Relaxed structures from a DFT study of Ir(cyclo[CCH2CH2CHCHCH2CH2CH])(EtCp) adsorbed on Ir(111)

They can include metastable forms and reference structures, such as a clean host or a free molecule. Learned potentials proposed many of the starting structures, and made any amorphous part.

A slab (C15H20Ir151), relaxed in rev-vdW-DF2 with the first 100 atoms held:
186
Lattice="13.643 0 0 -6.8215 11.8152 0 0 0 30" pbc="T T F"
Ir 1.364 0.788 6
Ir 4.093 0.788 6
Ir 6.821 0.788 6
Ir 9.55 0.788 6
Ir 12.279 0.788 6
Ir 0 3.151 6
Ir 2.729 3.151 6
Ir 5.457 3.151 6
Ir 8.186 3.151 6
Ir 10.914 3.151 6
Ir -1.364 5.514 6
Ir 1.364 5.514 6
Ir 4.093 5.514 6
Ir 6.822 5.514 6
Ir 9.55 5.514 6
Ir -2.729 7.877 6
Ir 0 7.877 6
Ir 2.729 7.877 6
Ir 5.457 7.877 6
Ir 8.186 7.877 6
Ir -4.093 10.24 6
Ir -1.364 10.24 6
Ir 1.364 10.24 6
Ir 4.093 10.24 6
Ir 6.822 10.24 6
Ir 0 0 8.228
Ir 2.729 0 8.228
Ir 5.457 0 8.228
Ir 8.186 0 8.228
Ir 10.914 0 8.228
Ir -1.364 2.363 8.228
Ir 1.364 2.363 8.228
Ir 4.093 2.363 8.228
Ir 6.822 2.363 8.228
Ir 9.55 2.363 8.228
Ir -2.729 4.726 8.228
Ir 0 4.726 8.228
Ir 2.729 4.726 8.228
Ir 5.457 4.726 8.228
Ir 8.186 4.726 8.228
Ir -4.093 7.089 8.228
Ir -1.364 7.089 8.228
Ir 1.364 7.089 8.228
Ir 4.093 7.089 8.228
Ir 6.821 7.089 8.228
Ir -5.457 9.452 8.228
Ir -2.729 9.452 8.228
Ir 0 9.452 8.228
Ir 2.729 9.452 8.228
Ir 5.457 9.452 8.228
Ir 0 1.575 10.456
Ir 2.729 1.575 10.456
Ir 5.457 1.575 10.456
Ir 8.186 1.575 10.456
Ir 10.914 1.575 10.456
Ir -1.364 3.938 10.456
Ir 1.364 3.938 10.456
Ir 4.093 3.938 10.456
Ir 6.822 3.938 10.456
Ir 9.55 3.938 10.456
Ir -2.729 6.301 10.456
Ir 0 6.301 10.456
Ir 2.729 6.301 10.456
Ir 5.457 6.301 10.456
Ir 8.186 6.301 10.456
Ir -4.093 8.665 10.456
Ir -1.364 8.665 10.456
Ir 1.364 8.665 10.456
Ir 4.093 8.665 10.456
Ir 6.821 8.665 10.456
Ir -5.457 11.027 10.456
Ir -2.729 11.027 10.456
Ir 0 11.027 10.456
Ir 2.729 11.027 10.456
Ir 5.457 11.027 10.456
Ir 1.364 0.788 12.684
Ir 4.093 0.788 12.684
Ir 6.821 0.788 12.684
Ir 9.55 0.788 12.684
Ir 12.279 0.788 12.684
Ir 0 3.151 12.684
Ir 2.729 3.151 12.684
Ir 5.457 3.151 12.684
Ir 8.186 3.151 12.684
Ir 10.914 3.151 12.684
Ir -1.364 5.514 12.684
Ir 1.364 5.514 12.684
Ir 4.093 5.514 12.684
Ir 6.822 5.514 12.684
Ir 9.55 5.514 12.684
Ir -2.729 7.877 12.684
Ir 0 7.877 12.684
Ir 2.729 7.877 12.684
Ir 5.457 7.877 12.684
Ir 8.186 7.877 12.684
Ir -4.093 10.24 12.684
Ir -1.364 10.24 12.684
Ir 1.364 10.24 12.684
Ir 4.093 10.24 12.684
Ir 6.822 10.24 12.684
Ir -1.362 2.358 14.893
Ir 1.365 2.361 14.898
Ir 4.097 2.357 14.897
Ir 6.819 2.356 14.904
Ir 9.547 2.358 14.896
Ir 0.004 4.729 14.893
Ir 2.738 4.729 14.897
Ir 5.46 4.73 14.903
Ir 8.183 4.73 14.899
Ir 10.915 4.722 14.891
Ir -1.363 7.091 14.9
Ir 1.375 7.095 14.897
Ir 4.106 7.103 14.912
Ir 6.824 7.114 14.921
Ir 9.544 7.088 14.887
Ir 2.751 9.45 14.915
Ir -5.462 9.458 14.91
Ir -2.734 9.466 14.914
Ir 0.001 9.456 14.904
Ir 5.473 9.457 14.942
Ir -4.089 11.807 14.912
Ir -1.392 11.798 14.928
Ir 1.366 11.81 14.912
Ir 4.103 11.81 14.915
Ir 6.79 11.808 14.896
Ir -5.469 11.106 17.046
Ir 0.006 1.605 17.064
Ir 2.734 1.607 17.077
Ir 5.452 1.582 17.093
Ir 8.184 1.584 17.086
Ir 10.906 1.613 17.074
Ir -1.361 3.945 17.082
Ir 4.096 3.94 17.086
Ir 6.819 3.926 17.087
Ir 9.55 3.934 17.085
Ir 1.365 3.954 17.083
Ir -2.724 6.282 17.066
Ir 0.007 6.3 17.08
Ir 2.726 6.298 17.083
Ir 5.466 6.275 17.079
Ir 8.201 6.276 17.078
Ir -4.048 8.578 17.064
Ir -1.345 8.666 17.081
Ir 1.366 8.656 17.083
Ir -0.003 11.02 17.09
Ir 2.687 11.05 17.07
Ir 4.122 8.639 17.178
Ir 6.857 8.63 17.301
Ir 5.463 11.079 17.271
Ir -2.749 11.038 17.409
C 4.661 9.012 19.22
Ir -4.799 9.883 19.177
C 4.591 10.508 19.213
C 6.159 8.737 19.339
H -1.628 8.428 19.449
C -2.962 11.056 19.428
C 5.895 11.087 19.415
H 3.659 11.023 19.479
H 2.28 0.736 19.576
H 12.844 0.291 19.787
H 6.414 7.798 19.848
H -0.889 10.623 19.81
C 6.821 9.991 19.882
H 3.827 7.203 20.038
H 2.7 8.559 19.988
H -3.744 7.473 20.079
C -4.078 11.693 20.086
C 3.748 8.29 20.207
C -2.085 8.9 20.349
C -1.869 10.416 20.27
C -3.541 8.504 20.393
H 6.85 10.02 20.987
H -1.546 8.464 21.211
C -4.503 9.129 21.225
H -1.852 10.879 21.269
H 8.28 8.508 21.496
C -4.27 11.673 21.591
C 4.081 8.624 21.669
H 1.552 0.279 21.787
H 5.103 8.312 21.93
H 3.996 9.704 21.863
H 3.268 0.543 22.083
C -4.187 10.255 22.209
H 3.389 8.104 22.348
H -3.192 10.081 22.647
H -4.895 10.193 23.049

A slab (C15H20Ir151), relaxed in rev-vdW-DF2 with the first 100 atoms held:
186
Lattice="13.643 0 0 -6.8215 11.8152 0 0 0 30" pbc="T T F"
Ir 1.364 0.788 6
Ir 4.093 0.788 6
Ir 6.821 0.788 6
Ir 9.55 0.788 6
Ir 12.279 0.788 6
Ir 0 3.151 6
Ir 2.729 3.151 6
Ir 5.457 3.151 6
Ir 8.186 3.151 6
Ir 10.914 3.151 6
Ir -1.364 5.514 6
Ir 1.364 5.514 6
Ir 4.093 5.514 6
Ir 6.822 5.514 6
Ir 9.55 5.514 6
Ir -2.729 7.877 6
Ir 0 7.877 6
Ir 2.729 7.877 6
Ir 5.457 7.877 6
Ir 8.186 7.877 6
Ir -4.093 10.24 6
Ir -1.364 10.24 6
Ir 1.364 10.24 6
Ir 4.093 10.24 6
Ir 6.822 10.24 6
Ir 0 0 8.228
Ir 2.729 0 8.228
Ir 5.457 0 8.228
Ir 8.186 0 8.228
Ir 10.914 0 8.228
Ir -1.364 2.363 8.228
Ir 1.364 2.363 8.228
Ir 4.093 2.363 8.228
Ir 6.822 2.363 8.228
Ir 9.55 2.363 8.228
Ir -2.729 4.726 8.228
Ir 0 4.726 8.228
Ir 2.729 4.726 8.228
Ir 5.457 4.726 8.228
Ir 8.186 4.726 8.228
Ir -4.093 7.089 8.228
Ir -1.364 7.089 8.228
Ir 1.364 7.089 8.228
Ir 4.093 7.089 8.228
Ir 6.821 7.089 8.228
Ir -5.457 9.452 8.228
Ir -2.729 9.452 8.228
Ir 0 9.452 8.228
Ir 2.729 9.452 8.228
Ir 5.457 9.452 8.228
Ir 0 1.575 10.456
Ir 2.729 1.575 10.456
Ir 5.457 1.575 10.456
Ir 8.186 1.575 10.456
Ir 10.914 1.575 10.456
Ir -1.364 3.938 10.456
Ir 1.364 3.938 10.456
Ir 4.093 3.938 10.456
Ir 6.822 3.938 10.456
Ir 9.55 3.938 10.456
Ir -2.729 6.301 10.456
Ir 0 6.301 10.456
Ir 2.729 6.301 10.456
Ir 5.457 6.301 10.456
Ir 8.186 6.301 10.456
Ir -4.093 8.665 10.456
Ir -1.364 8.665 10.456
Ir 1.364 8.665 10.456
Ir 4.093 8.665 10.456
Ir 6.821 8.665 10.456
Ir -5.457 11.027 10.456
Ir -2.729 11.027 10.456
Ir 0 11.027 10.456
Ir 2.729 11.027 10.456
Ir 5.457 11.027 10.456
Ir 1.364 0.788 12.684
Ir 4.093 0.788 12.684
Ir 6.821 0.788 12.684
Ir 9.55 0.788 12.684
Ir 12.279 0.788 12.684
Ir 0 3.151 12.684
Ir 2.729 3.151 12.684
Ir 5.457 3.151 12.684
Ir 8.186 3.151 12.684
Ir 10.914 3.151 12.684
Ir -1.364 5.514 12.684
Ir 1.364 5.514 12.684
Ir 4.093 5.514 12.684
Ir 6.822 5.514 12.684
Ir 9.55 5.514 12.684
Ir -2.729 7.877 12.684
Ir 0 7.877 12.684
Ir 2.729 7.877 12.684
Ir 5.457 7.877 12.684
Ir 8.186 7.877 12.684
Ir -4.093 10.24 12.684
Ir -1.364 10.24 12.684
Ir 1.364 10.24 12.684
Ir 4.093 10.24 12.684
Ir 6.822 10.24 12.684
Ir 0.004 0.004 14.905
Ir 2.736 0.013 14.914
Ir 5.466 0.006 14.909
Ir 8.173 0.004 14.947
Ir 1.393 2.346 14.927
Ir 4.091 2.355 14.909
Ir 6.856 2.354 14.895
Ir 9.544 2.358 14.914
Ir 12.278 2.358 14.913
Ir -2.722 4.721 14.895
Ir 0.006 4.719 14.905
Ir 2.731 4.718 14.896
Ir 5.46 4.724 14.898
Ir 8.189 4.721 14.893
Ir -4.091 7.086 14.892
Ir -1.36 7.093 14.9
Ir 1.363 7.093 14.904
Ir 4.087 7.093 14.897
Ir 6.822 7.092 14.894
Ir -5.455 9.454 14.898
Ir -2.718 9.451 14.887
Ir 0 9.477 14.919
Ir 2.718 9.466 14.912
Ir 5.45 9.46 14.896
Ir 4.072 11.813 14.918
Ir 5.472 1.655 17.042
Ir 0.005 1.569 17.089
Ir 10.958 1.599 17.072
Ir -1.362 3.949 17.085
Ir 1.372 3.944 17.09
Ir 4.091 3.967 17.077
Ir 6.819 3.969 17.065
Ir 9.56 3.978 17.076
Ir -2.73 6.298 17.085
Ir 0.003 6.288 17.087
Ir 2.725 6.303 17.084
Ir 5.458 6.316 17.084
Ir 8.184 6.307 17.079
Ir -4.097 8.646 17.069
Ir -1.381 8.641 17.082
Ir 1.35 8.642 17.074
Ir 4.099 8.663 17.076
Ir 6.816 8.662 17.081
Ir -2.775 10.946 17.059
Ir -5.476 11.022 17.083
Ir 5.46 11.022 17.085
Ir 2.707 10.999 17.191
Ir 8.182 1.629 17.27
Ir -0.034 10.992 17.315
Ir 2.75 1.587 17.4
Ir 4.821 0.422 19.178
C 9.058 1.072 19.198
C 2.179 11.389 19.232
C 0.68 11.108 19.348
C 2.976 1.592 19.419
C 7.753 1.646 19.411
H -5.165 10.775 19.442
H 9.988 1.59 19.467
H 3.667 8.827 19.512
H 4.553 3.091 19.567
H 0.905 1.151 19.804
H 7.622 2.666 19.78
C 6.838 0.547 19.887
H 0.423 10.175 19.866
C 4.09 2.232 20.077
H -3.046 9.828 20.084
H 4.102 11.173 20.168
C 1.886 0.948 20.262
C 3.081 10.773 20.302
C -4.712 11.249 20.343
H 2.13 8.797 20.399
C 3.133 9.254 20.384
C -3.255 10.859 20.392
H 6.809 0.58 20.993
H -5.254 10.81 21.203
C -2.298 11.492 21.225
H 1.868 1.412 21.261
H 3.671 8.931 21.288
H 2.716 11.169 21.274
H -1.437 10.875 21.501
C 4.277 2.22 21.584
H 5.274 2.646 21.781
H 3.556 2.903 22.07
C 4.2 0.803 22.206
H 3.205 0.625 22.643
H 4.907 0.747 23.047

A slab (C15H20Ir151), relaxed in rev-vdW-DF2 with the first 100 atoms held:
186
Lattice="13.643 0 0 -6.8215 11.8152 0 0 0 30" pbc="T T F"
Ir 1.364 0.788 6
Ir 4.093 0.788 6
Ir 6.821 0.788 6
Ir 9.55 0.788 6
Ir 12.279 0.788 6
Ir 0 3.151 6
Ir 2.729 3.151 6
Ir 5.457 3.151 6
Ir 8.186 3.151 6
Ir 10.914 3.151 6
Ir -1.364 5.514 6
Ir 1.364 5.514 6
Ir 4.093 5.514 6
Ir 6.822 5.514 6
Ir 9.55 5.514 6
Ir -2.729 7.877 6
Ir 0 7.877 6
Ir 2.729 7.877 6
Ir 5.457 7.877 6
Ir 8.186 7.877 6
Ir -4.093 10.24 6
Ir -1.364 10.24 6
Ir 1.364 10.24 6
Ir 4.093 10.24 6
Ir 6.822 10.24 6
Ir 0 0 8.228
Ir 2.729 0 8.228
Ir 5.457 0 8.228
Ir 8.186 0 8.228
Ir 10.914 0 8.228
Ir -1.364 2.363 8.228
Ir 1.364 2.363 8.228
Ir 4.093 2.363 8.228
Ir 6.822 2.363 8.228
Ir 9.55 2.363 8.228
Ir -2.729 4.726 8.228
Ir 0 4.726 8.228
Ir 2.729 4.726 8.228
Ir 5.457 4.726 8.228
Ir 8.186 4.726 8.228
Ir -4.093 7.089 8.228
Ir -1.364 7.089 8.228
Ir 1.364 7.089 8.228
Ir 4.093 7.089 8.228
Ir 6.821 7.089 8.228
Ir -5.457 9.452 8.228
Ir -2.729 9.452 8.228
Ir 0 9.452 8.228
Ir 2.729 9.452 8.228
Ir 5.457 9.452 8.228
Ir 0 1.575 10.456
Ir 2.729 1.575 10.456
Ir 5.457 1.575 10.456
Ir 8.186 1.575 10.456
Ir 10.914 1.575 10.456
Ir -1.364 3.938 10.456
Ir 1.364 3.938 10.456
Ir 4.093 3.938 10.456
Ir 6.822 3.938 10.456
Ir 9.55 3.938 10.456
Ir -2.729 6.301 10.456
Ir 0 6.301 10.456
Ir 2.729 6.301 10.456
Ir 5.457 6.301 10.456
Ir 8.186 6.301 10.456
Ir -4.093 8.665 10.456
Ir -1.364 8.665 10.456
Ir 1.364 8.665 10.456
Ir 4.093 8.665 10.456
Ir 6.821 8.665 10.456
Ir -5.457 11.027 10.456
Ir -2.729 11.027 10.456
Ir 0 11.027 10.456
Ir 2.729 11.027 10.456
Ir 5.457 11.027 10.456
Ir 1.364 0.788 12.684
Ir 4.093 0.788 12.684
Ir 6.821 0.788 12.684
Ir 9.55 0.788 12.684
Ir 12.279 0.788 12.684
Ir 0 3.151 12.684
Ir 2.729 3.151 12.684
Ir 5.457 3.151 12.684
Ir 8.186 3.151 12.684
Ir 10.914 3.151 12.684
Ir -1.364 5.514 12.684
Ir 1.364 5.514 12.684
Ir 4.093 5.514 12.684
Ir 6.822 5.514 12.684
Ir 9.55 5.514 12.684
Ir -2.729 7.877 12.684
Ir 0 7.877 12.684
Ir 2.729 7.877 12.684
Ir 5.457 7.877 12.684
Ir 8.186 7.877 12.684
Ir -4.093 10.24 12.684
Ir -1.364 10.24 12.684
Ir 1.364 10.24 12.684
Ir 4.093 10.24 12.684
Ir 6.822 10.24 12.684
Ir 2.72 0.008 14.912
Ir 5.455 0.002 14.896
Ir 4.065 2.346 14.927
Ir 1.374 2.351 14.914
Ir 6.814 2.36 14.902
Ir 9.554 2.357 14.898
Ir 12.279 2.355 14.888
Ir -2.728 4.725 14.892
Ir 0.003 4.725 14.898
Ir 2.734 4.723 14.904
Ir 5.454 4.728 14.911
Ir 8.182 4.724 14.896
Ir -1.36 7.088 14.892
Ir 1.378 7.09 14.896
Ir 4.104 7.104 14.914
Ir 6.822 7.1 14.916
Ir 9.547 7.089 14.891
Ir 8.161 9.426 14.898
Ir -2.73 9.452 14.899
Ir 0.009 9.454 14.898
Ir 2.747 9.454 14.91
Ir 5.471 9.461 14.944
Ir -6.816 11.804 14.908
Ir 1.372 11.812 14.904
Ir 4.12 11.801 14.921
Ir 5.46 1.567 17.089
Ir 8.172 1.582 17.083
Ir 10.907 1.602 17.075
Ir -0.05 1.656 17.069
Ir 4.087 3.942 17.091
Ir 6.831 3.929 17.084
Ir 9.546 3.942 17.086
Ir -1.377 3.951 17.067
Ir 1.371 3.96 17.08
Ir -2.72 6.3 17.081
Ir 0.002 6.309 17.08
Ir 2.721 6.303 17.087
Ir 5.454 6.254 17.07
Ir 8.213 6.278 17.075
Ir -4.069 8.653 17.062
Ir -1.354 8.656 17.082
Ir 1.36 8.661 17.081
Ir -5.4 10.975 17.051
Ir -2.704 11.019 17.074
Ir 0.003 11.027 17.084
Ir 2.713 11.044 17.075
Ir 4.088 8.698 17.168
Ir 6.867 8.641 17.288
Ir 5.44 11.078 17.338
Ir 2.727 1.551 17.387
Ir 0.693 0.349 19.185
C 5.954 8.165 19.233
C 4.694 8.95 19.192
C 2.659 1.354 19.402
H 1.069 3.821 19.426
C 7.077 9.042 19.433
C 5.113 10.399 19.394
H 5.961 7.101 19.499
H -3.682 11.049 19.535
H 3.137 11.218 19.574
H 3.343 3.36 19.774
H 3.861 8.581 19.809
H 8.039 8.678 19.803
C 6.553 10.378 19.897
C 2.646 0.069 20.056
H 11.221 0.498 20.108
H -0.817 2.488 20.122
C 4.095 11.254 20.136
C 2.672 2.62 20.242
C 1.257 3.2 20.334
C 0.184 2.144 20.41
H 6.616 10.397 21.001
H 3.091 2.403 21.237
H 1.165 3.9 21.187
C 0.259 1.008 21.251
H 12.941 0.591 21.558
H 3.399 9.791 21.613
C 3.824 10.805 21.578
C -4.251 11.727 21.564
H -4.397 10.653 21.763
H 3.539 0.175 22.03
H 3.103 11.485 22.054
C 1.411 0.709 22.209
H 4.738 10.802 22.192
H 1.78 1.655 22.637
H 1.017 0.134 23.059

A slab (C15H20Ir151), relaxed in rev-vdW-DF2 with the first 100 atoms held:
186
Lattice="13.643 0 0 -6.8215 11.8152 0 0 0 30" pbc="T T F"
Ir 1.364 0.788 6
Ir 4.093 0.788 6
Ir 6.821 0.788 6
Ir 9.55 0.788 6
Ir 12.279 0.788 6
Ir 0 3.151 6
Ir 2.729 3.151 6
Ir 5.457 3.151 6
Ir 8.186 3.151 6
Ir 10.914 3.151 6
Ir -1.364 5.514 6
Ir 1.364 5.514 6
Ir 4.093 5.514 6
Ir 6.822 5.514 6
Ir 9.55 5.514 6
Ir -2.729 7.877 6
Ir 0 7.877 6
Ir 2.729 7.877 6
Ir 5.457 7.877 6
Ir 8.186 7.877 6
Ir -4.093 10.24 6
Ir -1.364 10.24 6
Ir 1.364 10.24 6
Ir 4.093 10.24 6
Ir 6.822 10.24 6
Ir 0 0 8.228
Ir 2.729 0 8.228
Ir 5.457 0 8.228
Ir 8.186 0 8.228
Ir 10.914 0 8.228
Ir -1.364 2.363 8.228
Ir 1.364 2.363 8.228
Ir 4.093 2.363 8.228
Ir 6.822 2.363 8.228
Ir 9.55 2.363 8.228
Ir -2.729 4.726 8.228
Ir 0 4.726 8.228
Ir 2.729 4.726 8.228
Ir 5.457 4.726 8.228
Ir 8.186 4.726 8.228
Ir -4.093 7.089 8.228
Ir -1.364 7.089 8.228
Ir 1.364 7.089 8.228
Ir 4.093 7.089 8.228
Ir 6.821 7.089 8.228
Ir -5.457 9.452 8.228
Ir -2.729 9.452 8.228
Ir 0 9.452 8.228
Ir 2.729 9.452 8.228
Ir 5.457 9.452 8.228
Ir 0 1.575 10.456
Ir 2.729 1.575 10.456
Ir 5.457 1.575 10.456
Ir 8.186 1.575 10.456
Ir 10.914 1.575 10.456
Ir -1.364 3.938 10.456
Ir 1.364 3.938 10.456
Ir 4.093 3.938 10.456
Ir 6.822 3.938 10.456
Ir 9.55 3.938 10.456
Ir -2.729 6.301 10.456
Ir 0 6.301 10.456
Ir 2.729 6.301 10.456
Ir 5.457 6.301 10.456
Ir 8.186 6.301 10.456
Ir -4.093 8.665 10.456
Ir -1.364 8.665 10.456
Ir 1.364 8.665 10.456
Ir 4.093 8.665 10.456
Ir 6.821 8.665 10.456
Ir -5.457 11.027 10.456
Ir -2.729 11.027 10.456
Ir 0 11.027 10.456
Ir 2.729 11.027 10.456
Ir 5.457 11.027 10.456
Ir 1.364 0.788 12.684
Ir 4.093 0.788 12.684
Ir 6.821 0.788 12.684
Ir 9.55 0.788 12.684
Ir 12.279 0.788 12.684
Ir 0 3.151 12.684
Ir 2.729 3.151 12.684
Ir 5.457 3.151 12.684
Ir 8.186 3.151 12.684
Ir 10.914 3.151 12.684
Ir -1.364 5.514 12.684
Ir 1.364 5.514 12.684
Ir 4.093 5.514 12.684
Ir 6.822 5.514 12.684
Ir 9.55 5.514 12.684
Ir -2.729 7.877 12.684
Ir 0 7.877 12.684
Ir 2.729 7.877 12.684
Ir 5.457 7.877 12.684
Ir 8.186 7.877 12.684
Ir -4.093 10.24 12.684
Ir -1.364 10.24 12.684
Ir 1.364 10.24 12.684
Ir 4.093 10.24 12.684
Ir 6.822 10.24 12.684
Ir 13.628 0.001 14.926
Ir -1.361 2.358 14.887
Ir 1.365 2.359 14.902
Ir 4.096 2.357 14.896
Ir 6.818 2.352 14.896
Ir 9.55 2.358 14.899
Ir -2.731 4.728 14.895
Ir 0.003 4.729 14.891
Ir 2.733 4.728 14.898
Ir 5.461 4.728 14.896
Ir 8.187 4.726 14.894
Ir -4.095 7.113 14.928
Ir -1.368 7.097 14.899
Ir 1.37 7.094 14.896
Ir 4.099 7.093 14.901
Ir 6.821 7.092 14.894
Ir -5.444 9.468 14.919
Ir -2.743 9.46 14.928
Ir 0.004 9.458 14.905
Ir 2.744 9.464 14.91
Ir 5.459 9.462 14.913
Ir -4.092 11.804 14.915
Ir -1.376 11.808 14.915
Ir 1.373 11.811 14.916
Ir 4.1 11.803 14.935
Ir 0 1.613 17.076
Ir 2.74 1.619 17.073
Ir 5.453 1.577 17.088
Ir 8.175 1.587 17.074
Ir 10.914 1.633 17.065
Ir 4.093 3.942 17.084
Ir 6.817 3.926 17.086
Ir 9.542 3.937 17.083
Ir -1.361 3.953 17.083
Ir 1.366 3.952 17.082
Ir -2.717 6.278 17.075
Ir 0.006 6.294 17.078
Ir 2.732 6.301 17.084
Ir 5.459 6.282 17.086
Ir 8.161 6.271 17.07
Ir 4.076 8.63 17.119
Ir 6.839 8.632 17.05
Ir -1.327 8.655 17.071
Ir 1.367 8.657 17.082
Ir -0.007 11.027 17.083
Ir -5.455 11.067 17.111
Ir -2.754 11.033 17.211
Ir 2.711 11.009 17.193
Ir -4.1 8.593 17.32
Ir 5.437 11.099 17.272
Ir 5.742 9.367 19.235
C -3.582 10.653 19.187
C -5.075 10.955 19.189
C 3.251 11.189 19.244
C 4.761 11.152 19.266
H 9.797 0.431 19.429
C -4.817 8.624 19.428
H -1.371 8.694 19.37
C -3.484 9.169 19.353
H -2.654 6.457 19.573
H 1.488 0.098 19.653
H 2.656 8.284 19.726
H 8.652 7.615 19.808
C 7.854 9.731 19.751
H -2.953 11.267 19.853
C -2.272 8.559 20.02
H 1.422 10.341 20.006
H 13.248 0.378 20.188
C 2.487 10.368 20.292
C 12.196 0.151 20.399
C -2.391 7.101 20.435
H 11.674 1.118 20.514
C 2.961 8.944 20.56
H -1.434 6.732 20.83
C 4.439 8.729 20.803
H 4.669 7.662 20.945
H -2.055 9.187 20.907
H 7.801 9.81 20.854
H -3.164 6.959 21.206
H 2.524 10.943 21.236
H 2.419 8.565 21.45
C 5.421 9.607 21.369
C 5.265 11.099 21.684
H 6.205 9.102 21.943
H 4.312 11.288 22.201
H 6.057 11.399 22.388
